Relaxed point defects in Gd2O3 (Ia-3)

Each is one defect in a periodic cell, named by the atoms that it adds and removes. Nearby atoms may have rearranged, and its site needn't be the most stable one. Unless it was free, the lattice is the bulk crystal's, which may come from another functional.

One interstitial H atom (Gd16HO24, net moment 1 μB), relaxed in r2SCAN with the lattice free:
41
Lattice="5.4017 5.4605 -5.4208 5.4064 5.4177 5.3825 5.3992 -5.4153 -5.3778" pbc="T T T"
Gd 8.404 0.065 -8.079
Gd 10.803 2.747 -7.754
O 9.234 1.441 -6.399
O 12.242 4.044 -6.383
Gd 8.088 -2.355 -5.376
Gd 8.171 3.248 -5.449
H 7.841 0.879 -5.031
O 7.16 1.286 -4.456
O 14.676 4.056 -4.228
O 4.293 -3.896 -3.96
O 9.391 -0.989 -3.961
O 11.919 1.578 -4.015
O 9.764 3.999 -4.001
O 6.485 -1.531 -3.936
O 4.085 1.134 -3.86
O 6.804 4.306 -3.899
O 12.185 6.581 -3.869
Gd 5.394 2.783 -2.978
Gd 8.445 5.469 -2.71
Gd 7.86 -0.133 -2.518
Gd 10.817 2.735 -2.378
O 6.808 6.553 -1.559
O 4.026 -1.028 -1.519
O 9.41 1.174 -1.506
O 12.197 4.371 -1.483
O 6.509 1.518 -1.425
O 4.349 3.919 -1.402
O 9.795 6.867 -1.396
O 11.976 9.405 -1.448
O 1.504 1.421 -1.091
O 9.257 4.033 -1.068
Gd 10.725 -0.054 -0.053
Gd 8.181 7.878 -0.061
Gd 5.411 0.069 0.039
Gd 8.087 2.393 0.032
Gd 10.723 5.342 0.007
Gd 5.445 5.463 -0.013
O 3.855 1.446 1.107
O 6.916 4.063 1.074
Gd 5.33 2.807 2.433
Gd 7.785 5.483 2.671
